Relaxed structures: amorphous Co68Nb18Hf14

A learned potential made each cell by melting and quenching, and DFT then relaxed it at 0 K.

A cell of the glass, with its volume free (68 Co, 14 Hf and 18 Nb atoms), relaxed in r2SCAN:
100
Lattice="11.0411 0 0 0 11.0411 0 0 0 11.0411" pbc="T T T"
Co 7.989 0.931 0.179
Hf 10.945 4.576 0.163
Hf 6.152 10.004 0.159
Nb 3.955 5.85 0.403
Co 0.848 7.011 0.377
Co 2.401 3.854 0.635
Co 4.735 3.489 0.794
Co 4.893 8.007 0.889
Nb 8.278 5.256 1.007
Co 5.203 1.119 1.084
Hf 0.882 1.488 1.112
Co 6.941 2.918 1.053
Hf 0.331 9.373 1.314
Co 8.653 9.445 1.35
Nb 3.251 10.543 1.285
Co 9.357 2.489 1.498
Co 2.718 8.225 1.843
Co 10.076 6.824 2.034
Co 3.328 2.207 2.128
Co 6.018 5.168 2.08
Nb 7.103 7.629 2.221
Nb 1.489 5.944 2.549
Co 9.58 0.196 2.595
Nb 7.103 0.73 2.607
Co 1.393 3.408 2.696
Co 10.298 4.427 2.821
Co 3.679 4.539 2.888
Co 5.464 9.621 2.864
Co 5.417 2.877 3.063
Nb 7.895 3.517 3.332
Hf 4.281 7.02 3.422
Co 4.644 0.687 3.531
Co 1.042 8.111 3.511
Co 2.266 0.866 3.591
Co 0.516 10.543 3.569
Co 8.29 5.885 3.731
Hf 9.489 8.438 3.958
Hf 10.903 2.021 4.164
Co 7.546 10.012 4.174
Co 10.606 6.21 4.429
Hf 3.075 9.6 4.381
Co 8.338 1.506 4.656
Co 6.681 7.673 4.723
Co 1.256 4.544 4.788
Hf 3.182 2.861 5.006
Hf 5.849 4.994 5.072
Co 5.988 1.901 5.217
Co 9.797 4.041 5.216
Co 9.726 10.714 5.217
Co 0.628 9.354 5.511
Co 5.658 9.734 5.631
Co 3.54 5.424 5.749
Nb 1.732 7.14 5.748
Co 3.92 0.527 5.761
Co 7.726 3.607 5.942
Co 4.447 7.615 5.972
Co 8.106 8.841 6.287
Co 7.641 0.123 6.433
Nb 1.389 0.386 6.38
Hf 8.509 6.12 6.404
Co 0.726 2.882 6.523
Co 10.311 7.864 6.477
Co 9.669 1.563 6.61
Co 0.05 5.387 6.608
Co 4.937 3.242 7.106
Co 6.41 7.367 7.313
Co 5.443 0.612 7.42
Co 7.311 2.153 7.495
Nb 3.63 9.605 7.542
Nb 2.173 4.519 7.628
Co 1.237 8.989 7.833
Nb 9.953 10.121 7.828
Co 2.802 7.014 7.955
Nb 3.129 1.724 8.123
Hf 9.795 3.707 8.091
Co 6.955 4.446 8.124
Nb 4.81 5.722 8.257
Nb 6.701 9.693 8.278
Co 0.095 1.412 8.447
Co 8.71 7.911 8.53
Hf 0.059 6.705 8.696
Co 8.612 0.959 8.907
Co 4.851 8.181 9.249
Co 8.516 5.642 9.346
Co 3.826 3.801 9.599
Nb 1.521 10.828 9.609
Hf 5.871 2.02 9.674
Co 1.381 2.994 9.661
Co 4.209 10.857 9.698
Co 2.09 5.584 9.913
Co 10.839 8.922 9.91
Co 8.429 9.625 10.081
Co 8.211 3.354 10.17
Nb 2.581 8.255 10.209
Nb 6.75 7.178 10.345
Co 10.17 2.253 10.358
Co 6.204 4.713 10.424
Co 10.158 0.013 10.647
Co 3.261 1.712 10.771
Co 9.39 7.406 10.944

A cell of the glass, with its volume free (68 Co, 14 Hf and 18 Nb atoms), relaxed in r2SCAN:
100
Lattice="11.0399 0 0 0 11.0399 0 0 0 11.0399" pbc="T T T"
Co 7.787 0.728 0.125
Hf 4.331 3.881 0.095
Co 0.966 9.608 0.087
Hf 0.854 3.181 0.214
Nb 7.409 3.942 0.562
Hf 5.095 8.462 0.586
Co 1.854 0.684 0.824
Co 9.44 9.293 0.791
Co 3.731 6.225 0.925
Hf 4.881 0.762 1.177
Nb 8.029 7.104 1.167
Co 9.337 2.5 1.332
Co 7.106 9.916 1.298
Co 1.635 5.088 1.72
Co 2.9 9.695 1.675
Co 2.913 2.661 1.943
Nb 10.081 4.87 2.09
Co 9.043 0.195 2.222
Co 7.189 1.735 2.242
Nb 1.827 7.493 2.159
Co 5.424 3.177 2.342
Co 0.254 1.74 2.406
Nb 5.805 5.742 2.353
Co 10.349 7.45 2.521
Hf 0.219 10.069 2.588
Co 3.61 4.729 2.886
Co 4.134 7.577 2.974
Co 6.548 8.139 3.05
Co 4.795 10.017 3.045
Co 8.755 8.924 3.121
Co 7.76 3.924 3.208
Nb 2.537 0.653 3.331
Co 1.167 3.711 3.469
Co 4.692 1.58 3.83
Nb 6.994 10.76 3.757
Nb 8.348 6.311 4.081
Co 2.712 9.275 4.103
Co 0.223 6.093 4.153
Hf 9.254 1.675 4.315
Co 5.287 4.028 4.527
Co 9.982 4.074 4.487
Co 6.759 2.159 4.733
Co 0.709 8.396 4.656
Co 3.047 3.242 4.769
Co 5.895 6.24 4.923
Hf 2.935 6.254 4.934
Co 9.583 10.094 4.966
Nb 5.077 8.51 5.105
Co 0.69 2.132 5.181
Co 0.737 10.844 5.17
Co 7.55 8.734 5.3
Co 9.696 7.802 5.586
Co 7.632 4.41 5.712
Co 2.809 0.711 5.765
Co 0.97 4.492 5.84
Nb 5.267 0.033 5.966
Co 9.782 5.564 6.238
Co 7.747 0.023 6.314
Co 4.64 2.286 6.263
Co 0.697 6.858 6.44
Nb 2.737 9.195 6.576
Co 10.051 3.205 6.743
Co 0.116 9.225 6.936
Nb 7.39 6.808 7.015
Hf 4.963 4.691 7.054
Co 4.484 7.216 7.078
Hf 10.21 0.684 7.234
Nb 2.162 2.616 7.247
Hf 7.175 2.291 7.325
Co 8.792 9.281 7.355
Co 2.459 5.481 7.474
Co 6.216 9.159 7.498
Co 3.795 0.476 7.925
Co 8.555 4.602 8.039
Co 9.807 7.272 8.096
Hf 0.106 4.903 8.536
Nb 1.468 7.748 8.576
Co 4.688 2.585 8.661
Co 8.187 0.21 8.797
Co 4.018 8.924 8.8
Hf 1.576 10.839 8.856
Co 0.505 2.185 8.962
Co 6.509 4.573 9.13
Co 6.135 7.433 9.112
Co 2.616 3.975 9.183
Co 10.38 9.47 9.294
Nb 3.959 6.386 9.449
Hf 5.702 10.906 9.384
Nb 9.221 2.613 9.526
Co 8.264 6.214 9.721
Nb 8.043 8.815 9.802
Co 6.535 2.283 10.007
Co 3.005 1.751 10.073
Co 1.788 5.747 10.581
Co 3.41 10.419 10.555
Co 9.666 4.763 10.758
Co 2.606 8.099 10.756
Nb 10.339 0.464 10.938
Hf 10.73 7.222 10.904
Co 6.099 6.038 10.991

A cell of the glass, with its volume free (68 Co, 14 Hf and 18 Nb atoms), relaxed in r2SCAN:
100
Lattice="11.0396 0 0 0 11.0396 0 0 0 11.0396" pbc="T T T"
Co 4.306 10.982 0.204
Hf 5.028 6.294 0.429
Co 1.82 7.09 0.376
Co 10.585 8.33 0.377
Co 4.267 3.946 0.658
Co 5.697 1.882 0.802
Hf 2.602 2.061 0.936
Co 10.856 5.76 1.01
Nb 2.117 9.822 0.951
Nb 8.834 1.851 1.11
Co 8.677 4.527 1.176
Co 6.878 10.8 1.198
Co 0.409 0.733 1.493
Co 7.096 8.259 1.528
Co 4.797 9.25 1.719
Co 10.966 3.442 1.814
Co 7.109 5.96 2.129
Co 3.336 7.388 2.096
Hf 9.209 9.8 2.117
Nb 6.292 3.553 2.29
Hf 2.232 4.911 2.278
Co 9.294 6.937 2.35
Nb 0.802 7.825 2.558
Co 2.902 0.24 2.705
Nb 5.229 0.705 2.98
Co 3.978 2.816 3.034
Co 4.634 5.28 3.056
Co 1.413 2.015 3.243
Co 5.467 7.464 3.198
Co 7.707 1.121 3.343
Co 10.126 1.565 3.394
Co 6.561 9.754 3.376
Hf 8.903 4.109 3.618
Co 11.021 5.841 3.61
Nb 0.729 10.535 3.822
Hf 3.627 9.225 4.051
Nb 7.73 7.854 4.171
Co 2.5 6.351 4.441
Co 6.665 5.375 4.488
Co 10.183 8.182 4.494
Nb 0.753 3.756 4.599
Co 8.952 10.397 4.582
Co 3.462 4.072 4.926
Co 1.324 8.139 5.03
Nb 3.099 1.403 5.089
Hf 5.955 2.818 5.213
Co 4.678 6.514 5.213
Co 9.188 6.094 5.287
Nb 6.703 10.883 5.548
Nb 9.019 1.781 5.606
Co 0.538 1.168 5.75
Co 5.742 8.573 5.768
Co 0.457 5.891 5.95
Co 10.655 9.968 6.022
Co 1.983 10.15 6.194
Co 4.257 10.361 6.336
Co 10.161 3.896 6.393
Co 7.796 4.299 6.35
Co 7.071 6.703 6.471
Co 3.354 8.117 6.537
Co 8.828 8.345 6.496
Co 1.675 3.228 6.727
Co 5.43 4.958 6.721
Nb 2.809 5.473 7.077
Co 3.933 3.132 7.198
Co 5.153 1.128 7.384
Co 7.511 1.576 7.439
Hf 0.854 7.903 7.517
Co 2.534 1.084 7.569
Nb 9.36 6.079 7.835
Co 6.292 9.956 7.942
Hf 8.926 10.551 7.888
Co 6.172 3.227 8.099
Co 0.689 10.542 8.083
Hf 10.899 2.051 8.193
Co 0.581 4.915 8.246
Hf 5.07 7.208 8.203
Co 8.708 3.64 8.405
Co 7.598 8.072 8.531
Co 7.029 5.507 8.598
Hf 3.475 9.942 8.776
Co 2.108 2.96 9.058
Co 4.46 4.715 9.131
Co 2.655 6.939 9.106
Co 9.919 8.474 9.059
Nb 4.272 2.092 9.617
Co 8.908 1.587 9.695
Nb 6.712 0.727 9.822
Co 0.112 6.573 9.828
Co 1.857 0.619 9.944
Co 1.282 8.892 9.851
Co 10.009 4.297 10.238
Nb 2.144 4.825 10.395
Nb 10.578 10.83 10.416
Hf 6.926 3.762 10.451
Nb 6.045 9.018 10.462
Co 8.377 9.733 10.551
Co 0.206 2.469 10.736
Co 3.733 8.38 10.697
Hf 8.415 6.84 10.766

A cell of the glass, with its volume free (68 Co, 14 Hf and 18 Nb atoms), relaxed in r2SCAN:
100
Lattice="11.0297 0 0 0 11.0297 0 0 0 11.0297" pbc="T T T"
Nb 1.326 0.859 0.072
Co 10.655 7.018 0.06
Co 4.104 10.889 0.107
Co 0.315 3.342 0.234
Nb 6.748 9.89 0.192
Co 1.99 7.5 0.335
Nb 4.309 8.242 0.499
Co 6.317 6.771 0.577
Co 2.583 3.548 0.724
Co 6.076 1.38 0.938
Hf 9.213 2.045 1.051
Co 9.196 9.11 1.061
Co 2.285 9.929 1.245
Co 4.769 3.424 1.401
Nb 6.928 4.388 1.362
Co 3.343 5.962 1.595
Co 10.748 10.854 1.721
Nb 0.696 5.354 1.819
Hf 8.593 6.85 1.837
Co 3.335 1.374 1.918
Co 7.987 0.068 2.044
Co 9.478 4.31 2.125
Nb 0.49 8.317 2.199
Nb 0.896 2.544 2.542
Co 7.025 8.872 2.535
Hf 4.833 10.157 2.626
Co 3.051 8.254 2.813
Co 3.238 4.15 3.014
Hf 5.447 6.725 3.117
Co 5.315 1.923 3.171
Co 7.733 2.582 3.194
Nb 1.538 10.909 3.51
Co 9.819 1.012 3.559
Co 5.588 4.149 3.667
Co 7.764 5.046 3.745
Hf 9.302 9.43 3.765
Nb 2.204 6.501 4.145
Nb 10.356 6.541 4.188
Co 7.904 7.264 4.249
Co 2.81 2.291 4.27
Co 1.263 4.243 4.412
Co 3.992 0.346 4.496
Hf 6.996 0.49 4.459
Nb 9.798 3.658 4.53
Co 1.017 8.761 4.828
Co 6.3 8.952 4.883
Co 0.57 1.903 5.057
Co 3.197 9.367 5.202
Co 4.503 7.545 5.511
Co 4.827 2.174 5.616
Nb 6.91 3.461 5.6
Co 8.955 1.69 5.736
Hf 3.981 4.75 5.7
Co 6.357 6.077 5.667
Co 8.874 5.564 5.941
Nb 10.58 10.696 6.092
Co 10.888 7.543 6.397
Co 2.275 3.116 6.506
Nb 8.479 8.072 6.453
Co 8.011 10.433 6.489
Hf 2.324 0.642 6.562
Nb 0.582 4.996 6.599
Co 2.408 7.043 6.641
Hf 5.256 10.808 6.871
Co 6.107 8.385 7.226
Co 11.019 2.274 7.275
Co 1.412 9.35 7.291
Co 6.962 1.644 7.434
Co 3.631 8.835 7.494
Co 4.798 6.389 7.668
Co 7.295 6.275 7.769
Hf 8.791 3.607 7.88
Co 6.111 4.371 7.898
Co 9.215 0.765 7.985
Nb 4.517 2.591 8.007
Co 2.661 5.109 8.14
Co 9.628 6.226 8.205
Co 10.007 9.322 8.166
Co 0.605 0.155 8.667
Co 7.335 10.105 8.684
Hf 0.837 7.31 8.833
Co 3.303 0.385 8.929
Co 0.127 4.512 8.931
Nb 1.902 2.8 9.004
Co 3.417 7.294 9.292
Co 4.925 9.56 9.264
Co 5.91 7.538 9.439
Co 5.69 0.753 9.522
Co 10.335 2.156 9.575
Co 7.865 1.526 9.81
Hf 8.514 7.869 9.814
Co 2.446 9.483 9.795
Co 7.138 5.387 9.878
Co 6.31 3.149 10.101
Hf 4.435 5.046 10.237
Nb 9.5 10.747 10.274
Co 1.767 5.32 10.424
Co 4.028 2.132 10.598
Hf 9.397 4.838 10.64
Co 0.337 9.3 10.716
